Relaxed surfaces of Fe3CuAl4 (P4/mmm)

Miller indices refer to the conventional cell with roughly a = 2.8 Å, c = 12.9 Å. A slab's termination, or an adsorbate's site, needn't be the most stable one. Unless it was free, the lattice is the bulk crystal's, which may come from another functional.

A (001) slab (8 Al, 2 Cu and 6 Fe atoms), relaxed in RPBE with the first 8 atoms held:
16
Lattice="3.9703 0 0 0 3.9703 0 0 0 25.6622" pbc="T T F"
Al 1.985 0 6.234
Al 0 1.985 6.234
Fe 0 0 7.534
Fe 1.985 1.985 7.534
Al 1.985 0 9.063
Al 0 1.985 9.063
Fe 0 0 10.712
Fe 1.985 1.985 10.712
Al 1.985 0 12.355
Al 0 1.985 12.355
Fe 0 0 14.006
Fe 1.985 1.985 14.006
Al 1.985 0 15.632
Al 0 1.985 15.632
Cu 0 0 17.285
Cu 1.985 1.985 17.285

A (001) slab with H added as an adsorbate (32 Al, 8 Cu, 24 Fe and 1 H atoms), relaxed in RPBE with the first 32 atoms held:
65
Lattice="7.9406 0 0 0 7.9406 0 0 0 25.6622" pbc="T T F"
Cu 0 0 5.87
Cu 3.97 0 5.87
Cu 1.985 1.985 5.87
Cu 5.955 1.985 5.87
Cu 0 3.97 5.87
Cu 3.97 3.97 5.87
Cu 1.985 5.955 5.87
Cu 5.955 5.955 5.87
Al 1.985 0 7.524
Al 5.955 0 7.524
Al 0 1.985 7.524
Al 3.97 1.985 7.524
Al 1.985 3.97 7.524
Al 5.955 3.97 7.524
Al 0 5.955 7.524
Al 3.97 5.955 7.524
Fe 0 0 9.15
Fe 3.97 0 9.15
Fe 1.985 1.985 9.15
Fe 5.955 1.985 9.15
Fe 0 3.97 9.15
Fe 3.97 3.97 9.15
Fe 1.985 5.955 9.15
Fe 5.955 5.955 9.15
Al 1.985 0 10.802
Al 5.955 0 10.802
Al 0 1.985 10.802
Al 3.97 1.985 10.802
Al 1.985 3.97 10.802
Al 5.955 3.97 10.802
Al 0 5.955 10.802
Al 3.97 5.955 10.802
Fe 3.97 0.004 12.438
Fe 1.986 1.985 12.434
Fe 5.955 1.985 12.434
Fe 0 3.971 12.434
Fe 3.97 3.966 12.437
Fe 1.981 5.955 12.438
Fe 5.96 5.955 12.438
Fe 0 7.94 12.434
Al 1.979 0.006 14.085
Al 5.961 0.006 14.085
Al 0 1.985 14.09
Al 3.97 1.985 14.097
Al 1.98 3.965 14.085
Al 5.961 3.965 14.085
Al 0 5.956 14.096
Al 3.97 5.955 14.072
Fe 0 0.032 15.633
Fe 1.952 1.985 15.632
Fe 5.988 1.985 15.632
Fe 0 3.938 15.632
Fe 3.97 3.974 15.597
Fe 1.989 5.955 15.596
Fe 5.951 5.955 15.596
Fe 3.97 7.936 15.596
Al 3.97 1.985 16.891
Al 1.986 3.972 16.909
Al 5.954 3.972 16.909
Al 0 5.955 16.891
Al 3.97 5.956 16.906
Al 1.987 7.939 16.908
Al 5.953 7.939 16.908
Al 0 1.986 17.222
H 0 1.984 18.859

A (001) slab with N added as an adsorbate (32 Al, 8 Cu, 24 Fe and 1 N atoms), relaxed in RPBE with the first 32 atoms held:
65
Lattice="7.9406 0 0 0 7.9406 0 0 0 25.6622" pbc="T T F"
Cu 0 0 5.87
Cu 3.97 0 5.87
Cu 1.985 1.985 5.87
Cu 5.955 1.985 5.87
Cu 0 3.97 5.87
Cu 3.97 3.97 5.87
Cu 1.985 5.955 5.87
Cu 5.955 5.955 5.87
Al 1.985 0 7.524
Al 5.955 0 7.524
Al 0 1.985 7.524
Al 3.97 1.985 7.524
Al 1.985 3.97 7.524
Al 5.955 3.97 7.524
Al 0 5.955 7.524
Al 3.97 5.955 7.524
Fe 0 0 9.15
Fe 3.97 0 9.15
Fe 1.985 1.985 9.15
Fe 5.955 1.985 9.15
Fe 0 3.97 9.15
Fe 3.97 3.97 9.15
Fe 1.985 5.955 9.15
Fe 5.955 5.955 9.15
Al 1.985 0 10.802
Al 5.955 0 10.802
Al 0 1.985 10.802
Al 3.97 1.985 10.802
Al 1.985 3.97 10.802
Al 5.955 3.97 10.802
Al 0 5.955 10.802
Al 3.97 5.955 10.802
Fe 5.955 1.985 12.421
Fe 3.975 3.975 12.432
Fe 7.936 3.975 12.432
Fe 1.985 5.955 12.421
Fe 5.955 5.955 12.433
Fe 3.975 7.936 12.432
Fe 7.936 7.936 12.432
Fe 1.985 1.985 12.453
Al 5.955 0.005 14.08
Al 4.008 1.985 14.074
Al 7.903 1.985 14.074
Al 1.985 4.008 14.074
Al 5.955 3.965 14.08
Al 0.005 5.955 14.08
Al 3.965 5.955 14.08
Al 1.985 7.903 14.074
Fe 1.985 1.985 15.401
Fe 0 0 15.596
Fe 3.971 0 15.596
Fe 0 3.971 15.596
Fe 3.971 3.971 15.596
Fe 5.955 5.955 15.603
Fe 5.955 1.985 15.665
Fe 1.985 5.955 15.665
Al 5.955 0.003 16.92
Al 1.985 0.101 16.95
Al 0.101 1.985 16.95
Al 3.869 1.985 16.95
Al 1.985 3.869 16.95
Al 5.955 3.967 16.92
Al 0.003 5.955 16.92
Al 3.967 5.955 16.92
N 1.985 1.985 17.667
